Relaxed surfaces of ZrPd6Zn (P4/mmm)

Miller indices refer to the conventional cell with roughly a = 5.6 Å, c = 4.0 Å. A slab's termination, or an adsorbate's site, needn't be the most stable one. Unless it was free, the lattice is the bulk crystal's, which may come from another functional.

A (100) slab (18 Pd, 3 Zn and 3 Zr atoms), relaxed in r2SCAN with the first 8 atoms held:
24
Lattice="3.8764 0 0 0 5.6228 0 0 0 30.4851" pbc="T T F"
Pd 0 0 13.123
Zn 0 2.811 13.123
Pd 1.938 1.428 14.506
Pd 1.938 4.195 14.506
Zr 0 0 15.934
Pd 0 2.811 15.934
Pd 1.938 1.428 17.362
Pd 1.938 4.195 17.362
Pd 0 0 7.592
Zn 0 2.811 7.74
Pd 1.938 1.448 8.869
Pd 1.938 4.175 8.869
Zr 0 0 10.286
Pd 0 2.811 10.36
Pd 1.938 1.417 11.743
Pd 1.938 4.205 11.743
Pd 0 0 18.735
Zn 0 2.811 18.733
Pd 1.938 1.417 20.117
Pd 1.938 4.206 20.117
Zr 0 0 21.536
Pd 0 2.811 21.486
Pd 1.938 1.39 22.895
Pd 1.938 4.233 22.895

A (100) slab (36 Pd, 6 Zn and 6 Zr atoms), relaxed in r2SCAN:
48
Lattice="5.6228 0 0 0 7.7528 0 0 0 31.8684" pbc="T T F"
Pd 0 0 7.61
Zn 2.811 0 7.785
Pd 1.42 1.966 8.92
Pd 4.203 1.966 8.92
Pd 1.42 5.787 8.92
Pd 4.203 5.787 8.92
Zr 0 0 10.279
Zr 0 3.876 10.335
Pd 2.811 0 10.383
Pd 2.811 3.876 10.355
Pd 1.418 1.941 11.749
Pd 4.205 1.941 11.749
Pd 1.418 5.812 11.749
Pd 4.205 5.812 11.749
Pd 0 0 13.138
Zn 2.811 0 13.141
Pd 0 3.876 13.124
Zn 2.811 3.876 13.127
Pd 1.428 1.941 14.508
Pd 4.195 1.941 14.508
Pd 1.428 5.812 14.508
Pd 4.195 5.812 14.508
Zr 0 0 15.936
Pd 2.811 0 15.93
Zr 0 3.876 15.932
Pd 2.811 3.876 15.938
Pd 1.428 1.936 17.361
Pd 4.195 1.936 17.361
Pd 1.428 5.817 17.361
Pd 4.195 5.817 17.361
Pd 0 0 18.745
Zn 2.811 0 18.741
Pd 0 3.876 18.731
Zn 2.811 3.876 18.728
Pd 1.418 1.936 20.119
Pd 4.205 1.936 20.119
Pd 1.418 5.817 20.119
Pd 4.205 5.817 20.119
Zr 0 0 21.533
Pd 2.811 0 21.513
Pd 2.811 3.876 21.486
Zr 0 3.876 21.589
Pd 1.42 1.91 22.949
Pd 4.203 1.91 22.949
Pd 1.42 5.843 22.949
Pd 4.203 5.843 22.949
Zn 2.811 3.876 24.083
Pd 0 3.876 24.258

A (201) slab (30 Pd, 5 Zn and 5 Zr atoms), relaxed in r2SCAN:
40
Lattice="5.6228 0 0 0 9.5772 0 0 0 24.1398" pbc="T T F"
Pd 0 1.438 7.516
Pd 1.412 8.618 7.502
Pd 4.21 8.618 7.502
Pd 1.426 3.833 7.569
Pd 4.197 3.833 7.569
Pd 2.811 6.19 7.584
Zn 2.811 1.408 7.654
Zr 0 6.224 7.668
Pd 1.421 2.213 9.793
Pd 4.202 2.213 9.793
Pd 0 4.606 9.8
Zn 2.811 4.576 9.784
Pd 1.417 6.985 9.816
Pd 4.206 6.985 9.816
Zr 0 9.412 9.755
Pd 2.811 9.373 9.804
Pd 1.423 0.568 12.08
Pd 4.2 0.568 12.08
Zr 0 2.975 12.07
Pd 2.811 2.975 12.07
Pd 1.423 5.382 12.059
Pd 4.2 5.382 12.059
Pd 0 7.763 12.07
Zn 2.811 7.763 12.07
Pd 0 1.344 14.34
Pd 1.421 3.737 14.347
Pd 4.202 3.737 14.347
Pd 2.811 6.154 14.335
Pd 1.417 8.542 14.324
Pd 4.206 8.542 14.324
Zn 2.811 1.374 14.355
Zr 0 6.115 14.385
Zn 2.811 4.542 16.486
Zr 0 9.303 16.472
Pd 1.426 2.116 16.571
Pd 4.197 2.116 16.571
Pd 0 4.511 16.624
Pd 1.412 6.909 16.637
Pd 4.21 6.909 16.637
Pd 2.811 9.337 16.556

A (101) slab (48 Pd, 8 Zn and 8 Zr atoms), relaxed in r2SCAN:
64
Lattice="5.6228 0 0 0 13.659 0 0 0 27.7659" pbc="T T F"
Pd 0 11.204 7.606
Zn 2.811 11.303 7.723
Pd 1.423 13.523 8.328
Pd 4.2 13.523 8.328
Pd 1.406 6.82 8.433
Pd 4.217 6.82 8.433
Pd 2.811 9.074 8.997
Pd 2.811 2.068 9.139
Zr 0 9.02 9.136
Zr 0 2.13 9.212
Pd 1.399 4.396 9.776
Pd 4.224 4.396 9.776
Pd 1.417 11.281 9.948
Pd 4.206 11.281 9.948
Pd 0 6.626 10.73
Zn 2.811 6.67 10.676
Zn 2.811 13.515 10.658
Pd 0 13.56 10.68
Pd 1.422 2.147 11.515
Pd 4.201 2.147 11.515
Pd 1.422 8.92 11.464
Pd 4.2 8.92 11.464
Pd 2.811 4.443 12.215
Zr 0 4.409 12.266
Zr 0 11.202 12.333
Pd 2.811 11.182 12.329
Pd 1.427 13.489 13.039
Pd 4.196 13.489 13.039
Pd 1.43 6.686 13.109
Pd 4.192 6.686 13.109
Pd 0 2.072 13.894
Zn 2.811 2.08 13.901
Pd 0 8.93 13.872
Zn 2.811 8.922 13.865
Pd 1.43 4.315 14.657
Pd 4.192 4.315 14.657
Pd 1.427 11.171 14.727
Pd 4.196 11.171 14.727
Zr 0 13.458 15.433
Pd 2.811 13.478 15.437
Zr 0 6.592 15.5
Pd 2.811 6.558 15.551
Pd 1.422 2.081 16.302
Pd 4.2 2.081 16.302
Pd 1.422 8.854 16.251
Pd 4.201 8.854 16.251
Pd 0 4.376 17.036
Zn 2.811 4.332 17.09
Pd 0 11.1 17.086
Zn 2.811 11.145 17.108
Pd 1.417 13.379 17.817
Pd 4.206 13.379 17.817
Pd 1.399 6.605 17.99
Pd 4.224 6.605 17.99
Zr 0 1.981 18.63
Zr 0 8.871 18.554
Pd 2.811 8.933 18.627
Pd 2.811 1.927 18.769
Pd 1.406 4.181 19.333
Pd 4.217 4.181 19.333
Pd 1.423 11.137 19.438
Pd 4.2 11.137 19.438
Zn 2.811 13.358 20.043
Pd 0 13.457 20.16

A (110) slab (18 Pd, 3 Zn and 3 Zr atoms), relaxed in r2SCAN with the first 8 atoms held:
24
Lattice="3.8764 0 0 0 7.9518 0 0 0 24.9715" pbc="T T F"
Pd 1.938 0 11.539
Pd 0 1.988 11.508
Pd 1.938 3.976 11.476
Pd 0 5.964 11.508
Zn 0 0 13.496
Pd 1.938 1.956 13.496
Zr 0 3.976 13.496
Pd 1.938 5.996 13.496
Pd 1.938 0 7.525
Pd 0 2.036 7.617
Pd 0 5.915 7.617
Pd 1.938 3.976 7.702
Zr 0 0 9.474
Pd 1.938 1.993 9.544
Zn 0 3.976 9.529
Pd 1.938 5.958 9.544
Pd 1.938 0 15.53
Pd 0 1.969 15.51
Pd 1.938 3.976 15.492
Pd 0 5.983 15.51
Zn 0 3.976 17.278
Zr 0 0 17.374
Pd 1.938 1.996 17.479
Pd 1.938 5.955 17.479
